Relaxed surfaces of YIr2 (Fd-3m)

Miller indices refer to the conventional cell with roughly a = 7.5 Å. A slab's termination, or an adsorbate's site, needn't be the most stable one. Unless it was free, the lattice is the bulk crystal's, which may come from another functional.

A (100) slab (32 Ir and 16 Y atoms), relaxed in PBEsol:
48
Lattice="5.2982 0 0 0 10.5964 0 0 0 30.2856" pbc="T T F"
Ir 1.374 6.623 7.837
Ir 3.924 6.623 7.837
Y 2.649 4.067 8.543
Y 2.649 9.179 8.543
Ir 0 5.252 9.534
Ir 0 7.993 9.534
Ir 0 0.089 9.612
Ir 0 2.56 9.612
Y 2.649 1.325 10.54
Y 2.649 6.623 10.479
Ir 1.349 3.956 11.356
Ir 3.949 3.956 11.356
Ir 1.349 9.29 11.356
Ir 3.949 9.29 11.356
Y 0 6.623 12.31
Y 0 1.325 12.363
Ir 2.649 2.652 13.293
Ir 2.649 5.286 13.266
Ir 2.649 7.96 13.266
Ir 2.649 10.594 13.293
Y 0 3.977 14.2
Y 0 9.268 14.2
Ir 1.328 6.623 15.124
Ir 3.97 6.623 15.124
Ir 1.321 1.325 15.161
Ir 3.977 1.325 15.161
Y 2.649 3.97 16.085
Y 2.649 9.276 16.085
Ir 0 2.662 17.02
Ir 0 5.295 16.993
Ir 0 7.95 16.993
Ir 0 10.584 17.02
Y 2.649 6.623 17.923
Y 2.649 1.325 17.976
Ir 1.3 3.992 18.929
Ir 3.998 3.992 18.929
Ir 1.3 9.254 18.929
Ir 3.998 9.254 18.929
Y 0 6.623 19.745
Y 0 1.325 19.806
Ir 2.649 5.387 20.673
Ir 2.649 7.859 20.673
Ir 2.649 2.695 20.752
Ir 2.649 10.55 20.752
Y 0 3.88 21.742
Y 0 9.365 21.742
Ir 1.275 1.325 22.449
Ir 4.023 1.325 22.449

A (100) slab (16 Ir and 8 Y atoms), relaxed in PBEsol with the first 9 atoms held:
24
Lattice="5.2982 0 0 0 5.2982 0 0 0 29.349" pbc="T T F"
Y 3.974 0 12.333
Ir 0 2.649 13.27
Ir 2.649 2.649 13.27
Y 1.325 0 14.206
Ir 3.974 1.325 15.143
Ir 3.974 3.974 15.143
Y 1.325 2.649 16.079
Ir 0 0 17.016
Ir 2.649 0 17.016
Ir 3.974 1.375 7.838
Ir 3.974 3.923 7.838
Y 1.325 2.649 8.418
Ir 0.025 0 9.561
Ir 2.624 0 9.561
Y 3.974 2.649 10.418
Ir 1.325 1.377 11.348
Ir 1.325 3.921 11.348
Y 3.974 2.649 17.92
Ir 1.325 1.328 18.923
Ir 1.325 3.971 18.923
Y 3.974 0 19.687
Ir 2.728 2.649 20.71
Ir 5.22 2.649 20.71
Y 1.325 0 21.548

A (111) slab (32 Ir and 16 Y atoms), relaxed in PBEsol:
48
Lattice="5.2982 0 0 0 9.1768 0 0 0 32.6039" pbc="T T F"
Ir 3.974 2.264 7.754
Y 1.325 3.638 8.231
Y 3.974 8.529 8.374
Ir 3.974 3.862 9.769
Ir 0.028 6.146 9.837
Ir 2.621 6.146 9.837
Ir 0 1.536 9.879
Ir 2.649 1.536 9.879
Ir 1.325 8.398 9.863
Y 1.325 3.838 11.447
Y 3.974 8.42 11.533
Ir 3.974 5.39 11.937
Ir 1.325 0.732 11.992
Y 3.974 2.317 12.508
Y 1.325 6.88 12.529
Ir 1.325 2.295 14.131
Ir 2.651 4.596 14.116
Ir 5.297 4.596 14.116
Ir 3.974 6.881 14.148
Ir 0.006 0.005 14.175
Ir 2.643 0.005 14.175
Y 3.974 2.295 15.743
Y 1.325 6.884 15.771
Ir 1.325 3.84 16.281
Ir 3.974 8.396 16.322
Y 3.974 5.352 16.833
Y 1.325 0.764 16.861
Ir 2.655 3.054 18.429
Ir 5.293 3.054 18.429
Ir 3.974 0.764 18.473
Ir 1.325 5.355 18.456
Ir 0.002 7.64 18.488
Ir 2.648 7.64 18.488
Y 1.325 0.742 20.096
Y 3.974 5.356 20.075
Ir 3.974 2.327 20.612
Ir 1.325 6.846 20.667
Y 1.325 3.815 21.071
Y 3.974 8.398 21.157
Ir 0 1.523 22.725
Ir 2.649 1.523 22.725
Ir 3.974 3.838 22.741
Ir 2.677 6.09 22.767
Ir 5.271 6.09 22.767
Ir 1.325 8.374 22.835
Y 1.325 3.707 24.23
Y 3.974 8.598 24.373
Ir 1.325 0.794 24.85

A (311) slab (40 Ir and 20 Y atoms), relaxed in PBEsol:
60
Lattice="5.2982 0 0 0 17.5722 0 0 0 26.5958" pbc="T T F"
Ir 3.974 3.589 7.981
Y 1.325 7.7 8.514
Y 3.974 16.522 8.485
Ir 3.974 5.896 8.849
Ir 2.674 1.56 8.888
Ir 5.273 1.56 8.888
Ir 0.064 10.424 8.926
Ir 2.585 10.424 8.926
Ir 1.325 14.579 8.858
Y 1.325 4.266 8.973
Y 3.974 13.096 9.019
Ir 1.325 17.052 9.727
Ir 3.974 8.405 9.781
Y 3.974 3.605 10.802
Y 1.325 12.387 10.793
Ir 1.325 1.966 11.035
Ir 0.006 6.422 11.014
Ir 2.643 6.422 11.014
Ir 3.974 10.766 11.089
Ir 0.004 15.209 11.05
Ir 2.645 15.209 11.05
Y 3.974 0.421 11.347
Y 1.325 9.214 11.358
Ir 1.325 4.382 12.08
Ir 3.974 13.175 12.122
Y 3.974 8.368 12.988
Y 1.325 17.161 12.995
Ir 0.009 2.388 13.294
Ir 2.641 2.388 13.294
Ir 1.325 6.789 13.298
Ir 0.009 11.19 13.302
Ir 2.641 11.19 13.302
Ir 3.974 15.575 13.298
Y 3.974 5.211 13.608
Y 1.325 13.99 13.601
Ir 3.974 0.403 14.474
Ir 1.325 9.196 14.516
Y 1.325 4.364 15.238
Y 3.974 13.158 15.249
Ir 3.974 2.813 15.506
Ir 0.004 15.941 15.546
Ir 2.645 15.941 15.546
Ir 0.006 7.156 15.582
Ir 2.643 7.156 15.582
Ir 1.325 11.613 15.561
Y 1.325 1.191 15.803
Y 3.974 9.974 15.794
Ir 3.974 5.174 16.815
Ir 1.325 14.099 16.869
Y 3.974 0.483 17.577
Y 1.325 9.313 17.623
Ir 0.064 3.155 17.67
Ir 2.585 3.155 17.67
Ir 3.974 7.682 17.746
Ir 2.674 12.018 17.708
Ir 5.273 12.018 17.708
Ir 1.325 16.572 17.738
Y 1.325 5.879 18.082
Y 3.974 14.629 18.111
Ir 3.974 9.99 18.614

A (331) slab (48 Ir and 24 Y atoms), relaxed in PBEsol:
72
Lattice="5.2982 0 0 0 23.0944 0 0 0 25.6138" pbc="T T F"
Ir 3.974 2.691 7.934
Y 3.974 7.535 8.113
Y 1.325 19.258 8.053
Ir 3.974 10.804 8.612
Ir 1.325 22.367 8.599
Ir 2.652 4.882 8.697
Ir 5.295 4.882 8.697
Ir 0.006 16.532 8.672
Ir 2.643 16.532 8.672
Y 1.325 2.199 8.989
Y 3.974 13.738 9.086
Y 3.974 0.211 9.406
Ir 1.325 6.932 9.448
Y 1.325 11.589 9.414
Ir 3.974 18.571 9.403
Ir 1.325 14.84 10.082
Ir 2.664 9.062 10.247
Ir 5.283 9.062 10.247
Ir 0.012 20.692 10.207
Ir 2.637 20.692 10.207
Ir 3.974 3.392 10.394
Y 1.325 17.955 10.942
Y 3.974 6.324 11.041
Ir 3.974 11.195 11.119
Ir 1.325 22.807 11.126
Y 3.974 16.114 11.281
Y 1.325 4.528 11.376
Ir 0.003 13.334 11.831
Ir 2.646 13.334 11.831
Ir 3.974 19.19 11.922
Ir 0.011 1.818 11.956
Ir 2.638 1.818 11.956
Ir 1.325 7.57 11.963
Y 1.325 10.621 12.559
Y 3.974 22.18 12.56
Ir 1.325 15.495 12.652
Ir 3.974 3.953 12.962
Y 3.974 8.827 13.055
Y 1.325 20.363 13.053
Ir 1.325 0.258 13.692
Ir 3.974 11.878 13.651
Ir 2.66 17.63 13.657
Ir 5.287 17.63 13.657
Ir 2.652 6.114 13.783
Ir 5.296 6.114 13.783
Y 3.974 14.92 14.237
Y 1.325 3.334 14.332
Ir 1.325 8.253 14.495
Ir 3.974 19.735 14.487
Y 1.325 13.124 14.572
Y 3.974 1.492 14.671
Ir 1.325 16.056 15.22
Ir 0.015 10.386 15.366
Ir 2.634 10.386 15.366
Ir 2.661 21.85 15.407
Ir 5.286 21.85 15.407
Ir 3.974 4.607 15.532
Ir 1.325 0.877 16.211
Y 3.974 7.859 16.199
Ir 3.974 12.516 16.166
Y 1.325 19.237 16.208
Y 1.325 5.71 16.528
Y 3.974 17.249 16.625
Ir 2.655 2.915 16.942
Ir 5.292 2.915 16.942
Ir 0.003 14.566 16.917
Ir 2.646 14.566 16.917
Ir 1.325 8.644 17.001
Ir 3.974 20.175 17.015
Y 1.325 11.913 17.501
Y 3.974 0.19 17.561
Ir 1.325 16.757 17.68

A (211) slab (28 Ir and 14 Y atoms), relaxed in PBEsol with the first 14 atoms held:
42
Lattice="5.2982 0 0 0 12.9779 0 0 0 26.0062" pbc="T T F"
Ir 0 10.815 11.474
Ir 2.649 10.815 11.474
Y 3.974 0.541 12.238
Ir 1.325 2.163 12.238
Y 3.974 3.785 12.238
Ir 3.974 8.652 12.238
Ir 0 6.489 13.003
Ir 2.649 6.489 13.003
Ir 1.325 4.326 13.768
Y 1.325 9.193 13.768
Ir 3.974 10.815 13.768
Y 1.325 12.437 13.768
Ir 0 2.163 14.533
Ir 2.649 2.163 14.533
Y 1.325 3.853 7.901
Ir 1.325 8.583 7.989
Ir 0.024 6.417 8.515
Ir 2.625 6.417 8.515
Y 3.974 9.074 9.103
Ir 3.974 4.27 9.21
Ir 1.325 10.707 9.233
Y 3.974 12.553 9.185
Ir 2.667 2.177 9.997
Ir 5.281 2.177 9.997
Ir 1.325 12.97 10.55
Ir 3.974 6.464 10.72
Y 1.325 8.115 10.749
Y 1.325 4.923 10.809
Y 3.974 4.877 15.286
Ir 1.325 6.498 15.263
Y 3.974 8.092 15.276
Ir 3.974 0.037 15.393
Ir 0.008 10.8 16.003
Ir 2.642 10.8 16.003
Ir 3.974 2.289 16.778
Ir 1.325 8.629 16.836
Y 1.325 0.334 16.94
Y 1.325 3.858 16.876
Ir 2.722 6.526 17.446
Ir 5.225 6.526 17.446
Y 3.974 9.43 18.235
Ir 1.325 10.77 18.291

A (110) slab (20 Ir and 10 Y atoms), relaxed in PBEsol:
30
Lattice="5.2982 0 0 0 7.4928 0 0 0 28.5455" pbc="T T F"
Ir 3.974 1.716 7.855
Y 1.325 1.125 8.839
Y 3.974 6.511 9.009
Ir 0 3.73 9.116
Ir 2.649 3.73 9.116
Ir 1.325 5.628 10.243
Ir 3.974 1.893 10.393
Ir 0.015 0.012 11.591
Ir 2.634 0.012 11.591
Y 1.325 2.801 11.646
Y 3.974 4.688 11.645
Ir 1.325 5.607 12.916
Ir 3.974 1.878 12.958
Y 1.325 0.912 14.273
Ir 2.653 3.751 14.273
Ir 5.294 3.751 14.273
Y 3.974 6.58 14.273
Ir 3.974 1.878 15.588
Ir 1.325 5.607 15.63
Y 1.325 2.801 16.899
Y 3.974 4.688 16.901
Ir 0.015 0.012 16.955
Ir 2.634 0.012 16.955
Ir 3.974 1.893 18.153
Ir 1.325 5.628 18.303
Ir 0 3.73 19.43
Ir 2.649 3.73 19.43
Y 3.974 6.511 19.536
Y 1.325 1.125 19.706
Ir 3.974 1.716 20.69

A (210) slab (28 Ir and 14 Y atoms), relaxed in PBEsol with the first 15 atoms held:
42
Lattice="7.4928 0 0 -3.7464 8.3772 0 0 0 26.6092" pbc="T T F"
Y 4.683 2.094 11.42
Ir 0 0.838 11.839
Ir -1.873 5.026 11.839
Y -0.937 7.958 12.257
Ir 1.873 2.513 12.676
Ir 3.746 6.702 12.676
Y 0.937 5.445 13.095
Ir 5.62 0 13.514
Ir 3.746 4.189 13.514
Y -0.937 2.932 13.933
Ir 3.746 1.675 14.352
Ir -1.873 5.864 14.352
Y 0.937 0.419 14.771
Ir 1.873 3.351 15.189
Ir 0 7.539 15.189
Ir 1.694 1.015 7.795
Ir 3.613 4.975 7.933
Y 0.932 3.824 8.095
Ir 3.699 2.516 8.65
Ir 1.952 6.651 8.639
Y 6.466 1.192 8.83
Ir 3.799 0.009 9.226
Ir 5.59 4.098 9.366
Y -2.601 7.082 9.484
Ir 1.846 1.694 10.225
Ir 0.03 5.851 10.163
Y 2.837 4.659 10.625
Ir 0.038 3.351 10.96
Ir 1.879 7.581 11.017
Y 2.836 6.277 15.547
Ir 5.626 0.802 15.966
Ir 0.006 5.043 16.032
Y 4.653 3.729 16.384
Ir 0.03 2.45 16.858
Ir -1.833 6.73 16.919
Y 2.642 1.332 17.421
Ir 1.881 4.308 17.642
Ir 3.682 8.299 17.588
Y 1.014 7.179 18.041
Ir 5.44 1.76 18.347
Ir 3.736 5.785 18.289
Y -0.87 4.337 18.777
